Relaxed structures from a DFT study of an O vacancy near the interface of amorphous Al2O3 on amorphous InGa3Zn2O8

They can include metastable forms and reference structures, such as a clean host or a free molecule. Learned potentials proposed many of the starting structures, and made any amorphous part.

A periodic cell (Al52Ga30In10O157Zn20, charge +2), relaxed in r2SCAN:
269
Lattice="11 0 0 0 11 0 0 0 25.3497" pbc="T T T"
O 7.84 9.307 0.124
O 0.199 9.917 0.319
Ga 8.152 3.7 0.476
In 2.362 3.897 0.479
Ga 5.342 5.258 0.623
Zn 7.495 0.23 0.715
Zn 3.559 0.681 0.69
Ga 9.504 9.038 0.974
O 3.532 5.504 1.128
O 6.019 3.189 1.191
O 8.807 5.339 1.208
In 10.801 6.108 1.228
Ga 3.033 7.294 1.172
O 1.245 7.674 1.273
O 2.964 2.312 1.66
O 3.197 10.11 1.712
O 8.913 2.681 1.796
O 0.301 0.911 1.864
Zn 10.851 2.796 1.856
Zn 1.326 10.042 1.974
O 8.898 10.508 2.115
O 6.204 0.315 2.162
O 0.748 4.44 2.296
O 9.716 7.724 2.351
O 5.854 5.629 2.49
Ga 6.039 2.058 2.614
Zn 8.122 6.377 2.75
O 3.849 7.833 2.741
O 7.065 8.03 2.819
Ga 10.124 0.326 3.275
Ga 5.51 7.3 3.348
Zn 8.652 3.646 3.419
Ga 3.777 9.849 3.435
Ga 2.809 2.018 3.457
In 7.211 9.982 3.474
O 0.271 9.804 3.64
Zn 4.778 4.599 3.749
O 4.626 2.554 3.798
O 0.908 6.698 3.896
Ga 10.642 8.023 3.942
O 7.197 2.415 4.009
O 2.776 0.331 4.087
Ga 1.255 4.805 4.063
O 9.952 1.889 4.332
O 8.58 5.279 4.31
Zn 2.718 7.135 4.444
O 5.354 9.733 4.367
O 1.737 2.958 4.553
O 3.11 5.219 4.59
O 8.666 10.681 4.852
O 2.919 8.925 5.038
Zn 1.541 10.339 5.138
O 5.13 7.223 5.155
Ga 8.267 1.506 5.279
Ga 5.52 2.48 5.503
O 5.875 4.316 5.489
O 9.935 7.967 5.608
O 0.498 4.695 5.808
Zn 10.638 2.939 5.936
Ga 4.595 8.867 5.992
O 6.614 1.112 6.12
In 7.756 5.03 6.258
Zn 4.755 5.807 6.361
O 8.696 2.883 6.531
In 2.418 3.836 6.515
Zn 10.725 6.334 6.579
O 4.075 2.471 6.684
In 9.107 9.565 6.688
O 0.473 10.292 6.679
O 4.514 10.466 6.983
O 7.059 9.158 7.144
O 0.937 2.453 7.437
O 1.346 7.081 7.378
Ga 6.291 10.803 7.448
O 9.193 5.727 7.501
O 6.265 6.006 7.611
O 3.585 5.103 7.709
Zn 1.453 0.562 7.781
O 4.195 8.064 7.788
Ga 0.828 8.742 7.763
O 8.813 0.244 8.076
Ga 4.431 1.943 8.405
In 8.028 2.234 8.528
O 10.095 8.828 8.467
O 6.115 1.213 8.704
Zn 2.855 6.706 8.674
Ga 3.839 9.813 8.668
In 6.172 7.827 8.75
O 1.993 9.589 8.849
O 3.135 0.769 8.869
Ga 5.447 4.843 8.945
O 7.13 4.035 9.081
Ga 0.377 2.752 9.217
Zn 8.788 5.137 9.276
O 9.661 3.24 9.547
O 5.528 9.761 9.541
O 4.489 3.321 9.62
O 0.245 0.882 9.695
O 1.615 3.978 9.814
Ga 9.585 10.941 9.782
O 4.862 6.318 9.947
Ga 9.488 7.92 9.935
O 7.762 7.337 9.97
Zn 1.919 0.079 10.361
O 10.029 6.244 10.425
Zn 6.307 0.274 10.556
O 8.221 1.031 10.559
O 2.055 6.957 10.553
Ga 3.091 3.369 10.805
O 9.804 9.491 10.988
In 0.743 5.414 11.188
O 3.038 9.807 11.248
O 2.469 1.764 11.487
In 9.188 2.602 11.688
Zn 7.903 6.307 11.734
Ga 4.506 6.353 11.757
Ga 2.217 8.3 11.833
O 3.577 4.679 12.03
O 5.347 1.041 12.053
O 0.034 3.543 12.061
O 8.226 4.452 12.147
O 6.133 6.888 12.426
Zn 3.708 0.171 12.474
O 10.327 1.064 12.818
Ga 1.101 1.564 12.772
Ga 9.898 9.124 12.845
O 3.525 7.478 12.913
O 8.56 7.833 12.973
O 0.682 8.357 12.98
O 0.709 5.669 13.296
Ga 6.218 1.873 13.405
O 2.018 0.06 13.456
Ga 6.801 8.242 13.536
O 8.066 2.116 13.633
O 6.014 3.68 13.695
Al 0.199 4.08 13.822
Zn 4.123 4.128 13.765
Al 7.864 4.089 13.837
O 6.618 10.034 13.771
O 1.415 2.804 14.04
Al 0.773 7.095 14.272
O 9.754 10.034 14.441
Ga 9.496 0.951 14.583
O 9.592 4.034 14.593
Al 3.797 7.502 14.725
O 7.549 5.601 14.812
O 4.248 5.717 15.004
O 5.569 1.362 15.12
O 5.805 7.618 15.087
O 3.44 9.288 15.076
Al 2.083 10.484 15.089
O 2.167 6.846 15.276
O 10.408 7.308 15.336
Al 6.54 10.849 15.303
O 3.357 3.448 15.53
Al 5.92 5.793 15.622
Al 8.847 6.511 15.699
Al 1.581 2.529 15.812
O 8.126 0.384 15.919
O 10.625 1.909 15.904
O 0.903 4.314 15.902
Al 2.6 5.169 15.891
Al 10.013 9.017 15.947
O 2.386 0.948 16.03
O 0.771 9.671 16.005
O 8.321 8.217 16.08
Al 4.874 2.711 16.155
Al 9.939 3.589 16.366
O 5.898 4.137 16.488
O 5.822 9.825 16.522
Al 6.639 8.21 16.726
Al 4.159 9.35 16.703
O 9.119 5.218 16.934
O 8.222 2.903 16.96
O 4.233 7.673 17.132
O 6.783 6.372 17.193
Al 7.428 4.453 17.343
Al 8.095 1.239 17.468
O 4.439 1.97 17.663
O 2.73 5.328 17.653
Al 1.298 9.648 17.713
O 3.064 10.212 17.669
O 1.699 2.575 17.77
Al 2.827 1.039 17.892
O 10.303 9.143 18.057
O 10.486 3.5 18.189
Al 3.033 7.004 18.221
O 1.565 7.999 18.214
O 6.664 0.66 18.358
Al 1.347 4.345 18.373
O 9.486 0.826 18.49
Al 0.071 1.803 18.489
O 6.964 8.561 18.451
O 1.062 0.203 18.564
O 0.302 5.786 18.598
Al 9.633 5.107 18.858
Al 7.386 6.869 18.924
Al 10.908 7.508 18.879
O 7.683 4.793 19.077
O 9.147 6.902 19.084
Al 5.251 1.615 19.21
Al 6.495 10.082 19.325
Al 9.56 10.246 19.336
O 3.511 0.967 19.68
O 3.539 6.843 19.908
O 4.941 9.321 19.894
O 1.991 4.21 20.149
O 0.598 1.879 20.212
O 6.046 2.982 20.168
O 6.14 6.46 20.152
O 8.041 10.047 20.241
Al 1.158 0.131 20.442
Al 6.427 4.735 20.536
O 5.801 0.522 20.647
O 10.032 4.726 20.584
O 0.318 7.665 20.615
O 2.325 9.717 20.704
O 10.585 10.335 20.733
Al 3.958 10.561 20.716
Al 5.061 7.779 20.848
Al 3.005 5.496 20.904
Al 1.301 3.012 21.302
Al 0.004 6.074 21.372
Al 6.629 1.869 21.494
O 4.474 4.772 21.611
Al 1.876 8.139 21.606
Al 9.247 3.792 21.88
O 7.582 4.675 21.929
O 1.732 6.183 21.931
O 6.396 8.427 21.923
Al 7.671 9.555 21.898
O 8.393 2.156 21.953
O 1.131 0.424 22.242
O 3.755 7.908 22.198
O 2.7 2.586 22.411
O 3.981 0.005 22.526
O 0.018 3.467 22.463
Al 10.754 10.216 22.547
O 9.881 6.162 22.707
O 9.201 9.15 22.687
Al 4.21 3.483 22.763
O 7.141 0.056 22.888
O 5.683 2.476 22.874
Al 2.534 0.893 23.09
O 0.866 8.822 23.076
Al 8.488 1.175 23.465
Al 9.424 7.61 23.497
Al 7.824 5.319 23.556
Al 5.424 10.906 23.565
O 10.042 0.445 23.855
Al 4.239 8.008 23.876
O 9.095 4.075 24.046
O 7.809 7.02 23.998
Al 10.877 3.92 24.145
O 5.405 9.297 24.256
O 4.167 3.676 24.541
O 2.065 0.661 24.738
O 6.682 4.531 24.723
Al 5.794 2.643 24.767
O 2.801 8.092 24.822
Al 6.697 8.162 24.771
O 5.119 0.97 24.928
O 7.633 1.863 24.866
O 0.868 5.119 24.94
Al 1.001 8.436 24.872
O 5.327 6.983 25.025
O 10.278 7.71 25.021
O 0.276 2.58 25.207
Al 0.337 0.757 25.266

A periodic cell (Al52Ga30In10O157Zn20, charge +1, net moment 1 μB), relaxed in r2SCAN:
269
Lattice="11 0 0 0 11 0 0 0 25.3497" pbc="T T T"
O 7.853 9.317 0.108
O 0.214 9.915 0.309
Ga 8.144 3.695 0.465
In 2.365 3.899 0.471
Ga 5.357 5.264 0.637
Zn 7.515 0.245 0.716
Zn 3.563 0.685 0.692
Ga 9.511 9.042 0.969
O 3.542 5.503 1.111
O 6.009 3.196 1.178
O 8.796 5.343 1.173
In 10.798 6.101 1.229
Ga 3.035 7.292 1.173
O 1.246 7.659 1.262
O 2.968 2.315 1.654
O 3.203 10.103 1.699
O 8.909 2.682 1.783
O 0.303 0.908 1.857
Zn 10.85 2.794 1.853
Zn 1.331 10.06 1.977
O 6.207 0.326 2.148
O 8.907 10.516 2.098
O 0.753 4.438 2.286
O 9.713 7.725 2.344
O 5.861 5.63 2.49
Ga 6.036 2.067 2.609
Zn 8.113 6.382 2.725
O 3.848 7.829 2.741
O 7.051 8.043 2.766
Ga 10.122 0.328 3.278
Ga 5.515 7.305 3.345
Zn 8.671 3.646 3.417
Ga 3.778 9.852 3.427
Ga 2.807 2.024 3.454
In 7.211 9.987 3.46
O 0.272 9.803 3.637
O 4.623 2.557 3.794
Zn 4.773 4.606 3.752
O 0.904 6.7 3.883
Ga 10.636 8.022 3.939
O 7.198 2.433 3.996
O 2.768 0.33 4.069
Ga 1.251 4.806 4.06
O 9.951 1.911 4.313
O 8.588 5.297 4.284
Zn 2.711 7.141 4.435
O 5.355 9.741 4.36
O 1.735 2.964 4.551
O 3.106 5.23 4.59
O 8.676 10.695 4.829
O 2.925 8.926 5.035
Zn 1.542 10.336 5.138
O 5.157 7.23 5.154
Ga 8.267 1.522 5.266
Ga 5.514 2.492 5.502
O 5.871 4.327 5.482
O 9.941 7.973 5.613
O 0.495 4.706 5.805
Zn 10.638 2.944 5.932
Ga 4.603 8.871 5.986
O 6.614 1.12 6.103
In 7.764 5.051 6.232
Zn 4.764 5.816 6.36
O 8.687 2.909 6.515
In 2.417 3.849 6.522
Zn 10.726 6.339 6.58
O 4.071 2.472 6.685
In 9.106 9.578 6.675
O 0.488 10.295 6.69
O 4.517 10.472 6.982
O 7.057 9.161 7.144
O 0.93 2.464 7.434
O 1.325 7.085 7.42
Ga 6.299 10.815 7.425
O 9.183 5.754 7.502
O 6.277 6.002 7.615
O 3.601 5.11 7.717
Zn 1.465 0.584 7.766
O 4.199 8.064 7.773
Ga 0.824 8.757 7.786
O 8.803 0.263 8.047
Ga 4.427 1.94 8.405
In 8.015 2.245 8.506
O 10.086 8.89 8.502
O 6.11 1.203 8.701
Zn 2.868 6.72 8.667
In 6.176 7.83 8.746
Ga 3.842 9.812 8.663
O 3.128 0.769 8.878
Ga 5.442 4.843 8.942
O 2.006 9.569 8.884
O 7.121 4.033 9.132
Ga 0.367 2.752 9.215
Zn 8.78 5.136 9.262
O 9.646 3.239 9.533
O 4.489 3.315 9.626
O 5.505 9.739 9.569
O 0.239 0.882 9.698
Ga 9.588 10.912 9.744
O 1.621 3.98 9.8
O 4.86 6.324 9.944
Ga 9.483 7.928 9.946
O 7.757 7.348 9.99
Zn 1.904 0.075 10.364
O 10.025 6.246 10.42
Zn 6.307 0.255 10.55
O 8.22 0.997 10.551
O 2.078 6.97 10.567
Ga 3.089 3.373 10.802
O 9.808 9.488 11.012
In 0.757 5.433 11.143
O 3.015 9.829 11.292
O 2.468 1.784 11.521
In 9.155 2.572 11.654
Zn 7.902 6.294 11.729
Ga 4.5 6.36 11.749
Ga 2.216 8.309 11.851
O 0.02 3.523 11.976
O 3.566 4.687 12.032
O 5.352 1.041 12.053
O 8.26 4.448 12.174
O 6.133 6.868 12.436
Zn 3.701 0.199 12.479
Ga 1.106 1.591 12.806
O 10.328 1.101 12.854
O 3.529 7.477 12.922
Ga 9.894 9.11 12.854
O 8.563 7.812 12.994
O 0.687 8.351 13.007
O 0.656 5.66 13.279
Ga 6.214 1.873 13.404
O 2.015 0.098 13.488
Ga 6.802 8.229 13.536
O 8.06 2.119 13.649
O 6.012 3.681 13.697
Al 0.097 4.066 13.677
Zn 4.125 4.138 13.76
O 6.624 10.023 13.772
Al 7.862 4.076 13.851
O 1.33 2.875 14.086
Al 0.762 7.071 14.275
O 9.755 10.027 14.45
Ga 9.498 0.946 14.598
O 9.606 4.034 14.618
Al 3.794 7.492 14.728
O 7.552 5.588 14.823
O 4.256 5.711 15.017
O 5.567 1.355 15.119
O 5.807 7.611 15.091
O 3.426 9.277 15.081
Al 2.076 10.483 15.104
O 2.163 6.807 15.265
Al 6.543 10.843 15.299
O 10.408 7.294 15.353
O 3.354 3.439 15.52
Al 5.926 5.786 15.628
Al 8.845 6.501 15.714
Al 1.551 2.528 15.848
O 8.126 0.376 15.924
O 10.62 1.9 15.932
Al 2.631 5.157 15.922
O 2.377 0.952 16.036
Al 10.012 9.007 15.955
O 0.766 9.667 16.015
O 8.319 8.208 16.088
Al 4.869 2.701 16.153
O 0.951 4.297 16.166
Al 9.94 3.576 16.396
O 5.894 4.127 16.491
O 5.822 9.822 16.517
Al 6.633 8.204 16.73
Al 4.158 9.351 16.7
O 9.11 5.204 16.945
O 8.211 2.889 16.962
O 4.243 7.68 17.137
O 6.78 6.364 17.197
Al 7.422 4.439 17.352
Al 8.095 1.226 17.475
O 4.437 1.961 17.662
O 2.79 5.338 17.678
Al 1.294 9.636 17.722
O 3.058 10.208 17.664
O 1.691 2.525 17.813
Al 2.823 1.03 17.904
O 10.3 9.125 18.059
O 10.452 3.471 18.22
Al 1.318 4.348 18.245
Al 3.048 7.011 18.234
O 1.569 7.988 18.213
O 6.661 0.645 18.357
O 9.482 0.807 18.498
Al 0.068 1.788 18.521
O 6.959 8.554 18.454
O 1.05 0.174 18.588
O 0.284 5.78 18.569
Al 9.627 5.096 18.871
Al 7.381 6.859 18.931
Al 10.906 7.491 18.877
O 7.67 4.788 19.082
O 9.139 6.895 19.095
Al 5.251 1.601 19.207
Al 6.494 10.073 19.333
Al 9.562 10.228 19.341
O 3.52 0.952 19.68
O 3.532 6.858 19.924
O 4.936 9.312 19.892
O 1.966 4.212 20.107
O 6.127 6.454 20.15
O 0.585 1.849 20.24
O 6.05 2.966 20.158
O 8.042 10.036 20.242
Al 1.151 0.105 20.459
Al 6.401 4.726 20.541
O 5.807 0.508 20.644
O 10.026 4.726 20.592
O 0.333 7.641 20.61
O 2.33 9.701 20.706
O 10.581 10.306 20.743
Al 3.957 10.55 20.72
Al 2.993 5.472 20.867
Al 5.056 7.774 20.853
Al 1.294 3.027 21.272
Al 0.015 6.058 21.378
Al 6.635 1.857 21.488
O 4.475 4.748 21.569
Al 1.889 8.118 21.608
O 8.395 2.154 21.947
Al 9.241 3.798 21.895
O 7.568 4.678 21.924
O 1.746 6.16 21.929
O 6.397 8.423 21.913
Al 7.671 9.549 21.901
O 3.762 7.907 22.209
O 1.133 0.386 22.256
O 2.694 2.575 22.375
O 3.982 0.003 22.524
O 0.026 3.472 22.455
Al 10.753 10.194 22.558
Al 4.201 3.469 22.737
O 9.888 6.162 22.706
O 9.198 9.14 22.689
O 7.142 0.056 22.88
O 5.681 2.47 22.857
Al 2.532 0.894 23.085
O 0.864 8.792 23.074
Al 8.49 1.174 23.46
Al 9.425 7.603 23.501
Al 7.81 5.32 23.551
Al 5.426 10.907 23.564
O 10.038 0.434 23.852
Al 4.249 8.009 23.885
O 9.089 4.072 24.011
O 7.805 7.02 23.993
Al 10.874 3.918 24.138
O 5.416 9.298 24.251
O 4.149 3.66 24.51
O 2.068 0.682 24.736
O 6.669 4.529 24.708
Al 5.781 2.65 24.755
O 2.808 8.098 24.823
Al 6.705 8.165 24.785
O 5.116 0.974 24.919
O 7.629 1.87 24.852
O 0.864 5.115 24.931
Al 1.006 8.425 24.874
O 5.336 6.988 25.031
O 10.277 7.71 25.022
O 0.249 2.574 25.198
Al 0.338 0.756 25.263

A periodic cell (Al52Ga30In10O157Zn20, charge +1, net moment 1 μB), relaxed in r2SCAN:
269
Lattice="11 0 0 0 11 0 0 0 25.3497" pbc="T T T"
O 7.9 9.384 0.132
O 0.276 9.915 0.336
Ga 8.232 3.751 0.449
O 5.484 7.253 0.36
In 2.51 4.009 0.488
Zn 3.546 0.747 0.706
Zn 7.61 0.319 0.763
Ga 5.566 5.397 0.845
Ga 3.457 7.473 0.901
O 3.714 5.57 1.036
O 1.54 7.544 1.014
Ga 9.561 9.066 0.976
O 6.02 3.266 1.232
O 8.914 5.38 1.167
In 10.97 6.148 1.223
O 2.979 2.369 1.662
O 3.266 10.131 1.679
O 8.909 2.703 1.787
Zn 10.877 2.824 1.821
O 0.349 0.933 1.875
Zn 1.401 10.133 1.992
O 8.975 10.541 2.125
O 6.288 0.37 2.182
O 0.833 4.432 2.268
O 9.857 7.75 2.315
Ga 6.089 2.109 2.641
O 5.998 5.625 2.685
O 3.969 7.875 2.696
Zn 8.263 6.391 2.766
O 7.231 8.048 2.951
Ga 10.183 0.354 3.307
Zn 8.729 3.65 3.438
Ga 5.623 7.36 3.376
Ga 3.842 9.859 3.407
Ga 2.845 2.049 3.464
In 7.272 10.03 3.498
O 0.337 9.826 3.643
O 4.66 2.567 3.819
Zn 4.823 4.62 3.842
O 0.947 6.707 3.778
O 2.808 0.338 4.041
O 7.238 2.469 4.035
Ga 10.706 8.048 3.953
Ga 1.294 4.818 4.053
Zn 2.785 7.156 4.214
O 9.985 1.946 4.322
O 8.688 5.29 4.327
O 5.403 9.75 4.366
O 1.772 2.977 4.57
O 3.135 5.253 4.581
O 8.742 10.726 4.861
O 2.954 8.91 4.983
Zn 1.612 10.34 5.147
O 5.186 7.24 5.169
Ga 8.304 1.543 5.292
Ga 5.531 2.483 5.535
O 5.892 4.313 5.563
O 10.015 7.991 5.625
O 0.531 4.737 5.795
Zn 10.661 2.983 5.939
Ga 4.598 8.86 5.976
O 6.642 1.111 6.106
In 7.787 5.055 6.248
Zn 4.775 5.853 6.387
O 8.715 2.921 6.539
In 2.439 3.862 6.53
Zn 10.749 6.342 6.603
O 4.072 2.454 6.697
In 9.135 9.581 6.687
O 0.553 10.296 6.701
O 4.526 10.46 6.975
O 7.093 9.164 7.166
O 0.94 2.488 7.442
Ga 6.308 10.806 7.418
O 9.198 5.772 7.519
O 1.323 7.071 7.489
O 6.297 6.013 7.635
O 3.626 5.106 7.732
Zn 1.483 0.614 7.76
O 4.209 8.057 7.769
Ga 0.85 8.759 7.806
O 8.837 0.276 8.044
Ga 4.434 1.933 8.418
In 8.02 2.239 8.513
O 10.107 8.911 8.518
O 6.116 1.189 8.7
Zn 2.889 6.72 8.694
Ga 3.852 9.8 8.659
In 6.188 7.831 8.754
O 3.134 0.757 8.876
Ga 5.448 4.842 8.945
O 2.031 9.533 8.929
O 7.126 4.029 9.133
Ga 0.369 2.753 9.225
Zn 8.788 5.133 9.271
O 9.647 3.236 9.539
O 4.498 3.306 9.639
O 5.505 9.729 9.576
O 0.252 0.881 9.703
Ga 9.602 10.906 9.743
O 1.626 3.98 9.804
O 4.855 6.323 9.946
Ga 9.495 7.923 9.946
O 7.768 7.346 9.999
Zn 1.913 0.056 10.363
O 10.044 6.246 10.42
O 8.22 0.986 10.548
Zn 6.308 0.244 10.553
O 2.12 6.957 10.611
Ga 3.09 3.364 10.803
O 9.803 9.483 11.019
In 0.771 5.432 11.148
O 3.021 9.828 11.32
O 2.463 1.779 11.524
In 9.142 2.568 11.649
Zn 7.877 6.289 11.727
Ga 4.458 6.37 11.746
Ga 2.213 8.317 11.881
O 5.344 1.036 12.049
O 0.008 3.519 11.969
O 3.543 4.686 12.032
O 8.238 4.44 12.168
O 6.105 6.862 12.428
Zn 3.69 0.205 12.494
Ga 1.084 1.585 12.792
O 10.305 1.097 12.854
Ga 9.871 9.099 12.856
O 3.515 7.477 12.956
O 8.54 7.801 13.003
O 0.668 8.349 13.016
O 0.643 5.652 13.283
Ga 6.196 1.86 13.407
O 1.99 0.096 13.485
Ga 6.771 8.216 13.529
O 8.039 2.11 13.652
O 5.991 3.668 13.698
Al 0.073 4.06 13.67
Zn 4.108 4.131 13.751
Al 7.837 4.066 13.842
O 6.586 10.007 13.774
O 1.298 2.864 14.078
Al 0.744 7.065 14.276
O 9.721 10.021 14.449
Ga 9.466 0.939 14.593
O 9.58 4.032 14.607
O 7.524 5.574 14.817
Al 3.773 7.488 14.766
O 4.227 5.696 15.016
O 5.533 1.339 15.118
O 5.787 7.596 15.092
O 3.407 9.284 15.09
Al 2.05 10.476 15.097
O 2.134 6.798 15.278
Al 6.505 10.824 15.299
O 10.386 7.284 15.35
O 3.321 3.423 15.507
Al 5.897 5.767 15.618
Al 8.824 6.486 15.693
Al 1.512 2.518 15.834
O 8.085 0.363 15.922
O 10.587 1.893 15.934
Al 2.597 5.136 15.899
Al 9.983 8.997 15.947
O 2.343 0.947 16.028
O 0.739 9.655 16.004
Al 4.833 2.688 16.145
O 0.908 4.286 16.149
O 8.295 8.189 16.08
Al 9.909 3.575 16.383
O 5.861 4.109 16.486
O 5.798 9.804 16.533
Al 6.617 8.182 16.719
Al 4.128 9.35 16.716
O 8.179 2.881 16.946
O 9.077 5.195 16.935
O 4.177 7.66 17.088
O 6.74 6.341 17.192
Al 7.39 4.428 17.341
Al 8.046 1.222 17.465
O 4.401 1.953 17.659
O 2.75 5.307 17.653
Al 1.258 9.631 17.712
O 3.014 10.211 17.662
O 1.65 2.521 17.798
Al 2.777 1.033 17.885
O 10.259 9.117 18.035
O 10.414 3.471 18.214
Al 1.28 4.336 18.229
Al 2.993 6.98 18.188
O 1.529 7.98 18.209
O 6.62 0.641 18.372
O 6.94 8.515 18.448
O 9.44 0.808 18.474
Al 0.019 1.785 18.487
O 0.994 0.176 18.561
O 0.254 5.771 18.56
Al 10.855 7.479 18.847
Al 9.596 5.081 18.867
Al 7.347 6.819 18.921
O 7.638 4.76 19.079
O 9.102 6.875 19.075
Al 5.208 1.583 19.205
Al 6.45 10.031 19.302
Al 9.528 10.231 19.309
O 3.462 0.967 19.673
O 4.831 9.293 19.698
O 3.517 6.792 19.862
O 1.939 4.186 20.087
O 6.086 6.414 20.13
O 0.522 1.852 20.217
O 6.06 2.897 20.18
O 8.007 10.074 20.198
Al 1.085 0.126 20.432
Al 6.361 4.687 20.544
O 9.982 4.752 20.605
O 0.252 7.658 20.582
O 2.254 9.732 20.632
Al 3.9 10.502 20.601
O 5.697 0.43 20.651
Al 4.991 7.77 20.708
O 10.53 10.311 20.723
Al 2.962 5.439 20.845
Al 1.257 3.014 21.246
Al 10.94 6.093 21.392
Al 6.678 1.742 21.458
O 4.45 4.666 21.53
Al 1.806 8.125 21.512
O 6.294 8.53 21.71
O 8.41 2.188 21.934
Al 9.207 3.834 21.917
O 7.505 4.68 21.947
O 1.701 6.183 21.869
Al 7.634 9.561 21.851
O 3.664 8.054 22.003
O 1.089 0.373 22.238
O 2.687 2.492 22.301
O 0.019 3.484 22.446
Al 10.706 10.175 22.533
Al 4.197 3.362 22.683
O 9.774 6.221 22.7
O 9.145 9.137 22.658
O 3.908 10.784 22.666
O 7.199 0.139 22.774
O 5.607 2.214 22.835
O 0.859 8.801 23.023
Al 2.462 0.881 23.088
Al 4.012 8.985 23.409
Al 8.536 1.219 23.454
Al 7.791 5.396 23.542
Al 5.532 0.188 23.551
Al 9.347 7.65 23.556
O 10.026 0.378 23.848
O 9.084 4.124 23.981
O 7.685 7.106 23.994
Al 10.874 3.88 24.141
O 5.544 9.458 24.125
O 4.144 3.564 24.429
O 2.041 0.745 24.744
O 6.673 4.6 24.747
O 2.951 8.5 24.674
O 7.639 1.913 24.831
Al 5.762 2.725 24.843
Al 1.097 8.463 24.833
O 0.922 5.03 24.906
Al 6.646 8.28 24.9
O 5.147 1.03 25.024
O 10.315 7.747 25.008
O 0.036 2.509 25.18
Al 0.308 0.745 25.279
